Relaxed structures from a DFT study of the step GeH3(g) + H* → GeH4(g) (at a surface Ge atom) on H-covered Ge(111)

They can include metastable forms, forms that only their symmetry keeps from distorting, and reference structures, such as a clean host or a free molecule. Many lattices were held, and may come from another functional. Learned potentials proposed many of the starting structures, and made any amorphous part.

A slab (72 Ge and 18 H atoms), relaxed in r2SCAN+rVV10 with the first 27 atoms held:
90
Lattice="12.0007 0 0 -6.0004 10.3929 0 0 0 24" pbc="T T F"
H 0 0 4.75
H 4 0 4.75
H 8.001 0 4.75
H -2 3.464 4.75
H 2 3.464 4.75
H 6 3.464 4.75
H -4 6.929 4.75
H 0 6.929 4.75
H 4 6.929 4.75
Ge 0 0 6.29
Ge 4 0 6.29
Ge 8.001 0 6.29
Ge -2 3.464 6.29
Ge 2 3.464 6.29
Ge 6 3.464 6.29
Ge -4 6.929 6.29
Ge 0 6.929 6.29
Ge 4 6.929 6.29
Ge 0 2.309 7.106
Ge 4 2.309 7.106
Ge 8.001 2.309 7.106
Ge -2 5.774 7.106
Ge 2 5.774 7.106
Ge 6 5.774 7.106
Ge -4 9.238 7.106
Ge 0 9.238 7.106
Ge 4 9.238 7.106
Ge 0.002 2.308 9.549
Ge 4.002 2.308 9.549
Ge 8.002 2.308 9.549
Ge -1.998 5.772 9.549
Ge 2.002 5.772 9.549
Ge 6.002 5.773 9.549
Ge -3.998 9.237 9.55
Ge 0.002 9.237 9.549
Ge 4.002 9.237 9.549
Ge 2.003 1.153 10.373
Ge 6.003 1.153 10.372
Ge 10.003 1.153 10.372
Ge 0.003 4.617 10.373
Ge 4.003 4.617 10.373
Ge 8.003 4.617 10.372
Ge -1.997 8.081 10.373
Ge 2.003 8.081 10.373
Ge 6.003 8.082 10.373
Ge 2.002 1.153 12.824
Ge 6.003 1.153 12.824
Ge 10.003 1.153 12.824
Ge 0.002 4.618 12.824
Ge 4.002 4.617 12.824
Ge 8.003 4.617 12.824
Ge -1.998 8.081 12.824
Ge 2.003 8.081 12.824
Ge 6.002 8.081 12.824
Ge -1.996 3.462 13.647
Ge 2.004 3.462 13.649
Ge 6.005 3.461 13.647
Ge -3.996 6.926 13.647
Ge 0.004 6.926 13.648
Ge 4.004 6.925 13.648
Ge -5.996 10.39 13.647
Ge -1.996 10.39 13.647
Ge 2.005 10.39 13.647
Ge -1.994 3.461 16.093
Ge 2.006 3.462 16.095
Ge 6.006 3.461 16.093
Ge -3.995 6.925 16.093
Ge 0.007 6.924 16.094
Ge 4.005 6.924 16.095
Ge -5.995 10.389 16.093
Ge -1.994 10.389 16.093
Ge 2.006 10.389 16.093
Ge 0.007 2.305 16.88
Ge 4.008 2.305 16.88
Ge 8.008 2.305 16.879
Ge -1.993 5.769 16.88
Ge 2.007 5.77 16.885
Ge 6.007 5.769 16.88
Ge -3.993 9.234 16.879
Ge 0.007 9.234 16.88
Ge 4.007 9.234 16.88
H 0.011 2.303 18.431
H 4.012 2.303 18.431
H 8.012 2.303 18.431
H -1.989 5.767 18.431
H 2.011 5.768 18.43
H 6.012 5.767 18.431
H -3.989 9.231 18.431
H 0.012 9.232 18.431
H 4.011 9.232 18.431

A slab (72 Ge and 18 H atoms), relaxed in rev-vdW-DF2 with the first 27 atoms held:
90
Lattice="12.0007 0 0 -6.0004 10.3929 0 0 0 24" pbc="T T F"
H 0 0 4.75
H 4 0 4.75
H 8.001 0 4.75
H -2 3.464 4.75
H 2 3.464 4.75
H 6 3.464 4.75
H -4 6.929 4.75
H 0 6.929 4.75
H 4 6.929 4.75
Ge 0 0 6.29
Ge 4 0 6.29
Ge 8.001 0 6.29
Ge -2 3.464 6.29
Ge 2 3.464 6.29
Ge 6 3.464 6.29
Ge -4 6.929 6.29
Ge 0 6.929 6.29
Ge 4 6.929 6.29
Ge 0 2.309 7.106
Ge 4 2.309 7.106
Ge 8.001 2.309 7.106
Ge -2 5.774 7.106
Ge 2 5.774 7.106
Ge 6 5.774 7.106
Ge -4 9.238 7.106
Ge 0 9.238 7.106
Ge 4 9.238 7.106
Ge 0.002 2.308 9.584
Ge 4.002 2.308 9.584
Ge 8.002 2.308 9.584
Ge -1.998 5.773 9.584
Ge 2.002 5.773 9.584
Ge 6.002 5.773 9.584
Ge -3.998 9.237 9.585
Ge 0.002 9.237 9.584
Ge 4.002 9.237 9.584
Ge 2.004 1.152 10.445
Ge 6.005 1.152 10.444
Ge 10.005 1.152 10.444
Ge 0.004 4.616 10.444
Ge 4.005 4.616 10.444
Ge 8.005 4.616 10.444
Ge -1.995 8.081 10.445
Ge 2.004 8.081 10.444
Ge 6.005 8.081 10.445
Ge 2.008 1.15 12.929
Ge 10.009 1.15 12.929
Ge 6.008 1.15 12.929
Ge 0.008 4.614 12.929
Ge 4.008 4.615 12.928
Ge 8.009 4.614 12.929
Ge -1.991 8.078 12.93
Ge 2.008 8.079 12.929
Ge 6.008 8.078 12.93
Ge -1.99 3.458 13.789
Ge 2.01 3.459 13.79
Ge 6.01 3.459 13.789
Ge -3.99 6.922 13.789
Ge 0.01 6.922 13.791
Ge 4.01 6.923 13.79
Ge -5.991 10.387 13.79
Ge -1.99 10.387 13.789
Ge 2.01 10.387 13.789
Ge -1.991 3.459 16.267
Ge 2.009 3.463 16.268
Ge 6.01 3.459 16.267
Ge -3.991 6.923 16.267
Ge 0.014 6.921 16.27
Ge 4.005 6.921 16.269
Ge -5.991 10.388 16.268
Ge -1.991 10.387 16.267
Ge 2.009 10.388 16.267
Ge 0.011 2.304 17.091
Ge 4.01 2.304 17.09
Ge 8.011 2.303 17.091
Ge -1.989 5.768 17.091
Ge 2.012 5.767 17.088
Ge 6.01 5.767 17.091
Ge -3.99 9.232 17.091
Ge 0.011 9.231 17.091
Ge 4.01 9.231 17.091
H 2.017 5.764 18.648
H 0.015 2.301 18.664
H 4.016 2.3 18.664
H 8.016 2.3 18.664
H -1.985 5.764 18.665
H 6.016 5.764 18.664
H -3.984 9.229 18.664
H 0.016 9.23 18.665
H 4.015 9.23 18.665

A slab (72 Ge and 18 H atoms), relaxed in PBEsol with the first 27 atoms held:
90
Lattice="12.0007 0 0 -6.0004 10.3929 0 0 0 24" pbc="T T F"
H 0 0 4.75
H 4 0 4.75
H 8.001 0 4.75
H -2 3.464 4.75
H 2 3.464 4.75
H 6 3.464 4.75
H -4 6.929 4.75
H 0 6.929 4.75
H 4 6.929 4.75
Ge 0 0 6.29
Ge 4 0 6.29
Ge 8.001 0 6.29
Ge -2 3.464 6.29
Ge 2 3.464 6.29
Ge 6 3.464 6.29
Ge -4 6.929 6.29
Ge 0 6.929 6.29
Ge 4 6.929 6.29
Ge 0 2.309 7.106
Ge 4 2.309 7.106
Ge 8.001 2.309 7.106
Ge -2 5.774 7.106
Ge 2 5.774 7.106
Ge 6 5.774 7.106
Ge -4 9.238 7.106
Ge 0 9.238 7.106
Ge 4 9.238 7.106
Ge 0.004 2.307 9.56
Ge 4.004 2.307 9.56
Ge 8.004 2.307 9.56
Ge -1.996 5.771 9.56
Ge 2.004 5.771 9.56
Ge 6.004 5.772 9.56
Ge -3.996 9.236 9.56
Ge 0.004 9.236 9.56
Ge 4.004 9.236 9.56
Ge 2.005 1.151 10.393
Ge 6.006 1.152 10.393
Ge 10.006 1.151 10.393
Ge 0.006 4.616 10.393
Ge 4.006 4.616 10.393
Ge 8.006 4.616 10.393
Ge -1.995 8.08 10.393
Ge 2.006 8.08 10.393
Ge 6.006 8.08 10.393
Ge 2.002 1.154 12.854
Ge 6.002 1.154 12.854
Ge 10.003 1.154 12.854
Ge 0.002 4.618 12.854
Ge 4.002 4.618 12.854
Ge 8.002 4.618 12.854
Ge -1.998 8.082 12.855
Ge 2.002 8.082 12.854
Ge 6.002 8.082 12.854
Ge -1.997 3.462 13.688
Ge 2.004 3.463 13.688
Ge 6.004 3.462 13.688
Ge -3.997 6.927 13.688
Ge 0.004 6.927 13.688
Ge 4.004 6.927 13.688
Ge -5.997 10.391 13.688
Ge -1.997 10.391 13.688
Ge 2.004 10.391 13.688
Ge -1.992 3.46 16.142
Ge 2.008 3.463 16.142
Ge 6.008 3.46 16.142
Ge -3.992 6.924 16.143
Ge 0.011 6.923 16.143
Ge 4.005 6.922 16.142
Ge -5.993 10.388 16.143
Ge -1.992 10.388 16.143
Ge 2.008 10.388 16.142
Ge 0.01 2.305 16.939
Ge 4.009 2.305 16.938
Ge 8.01 2.304 16.939
Ge -1.99 5.768 16.939
Ge 2.01 5.768 16.935
Ge 6.009 5.768 16.938
Ge -3.991 9.233 16.939
Ge 0.01 9.232 16.939
Ge 4.009 9.232 16.938
H 0.013 2.303 18.504
H 4.013 2.303 18.503
H 8.013 2.302 18.504
H -1.987 5.766 18.504
H 2.013 5.766 18.488
H 6.012 5.766 18.503
H -3.987 9.231 18.504
H 0.014 9.23 18.504
H 4.012 9.23 18.503
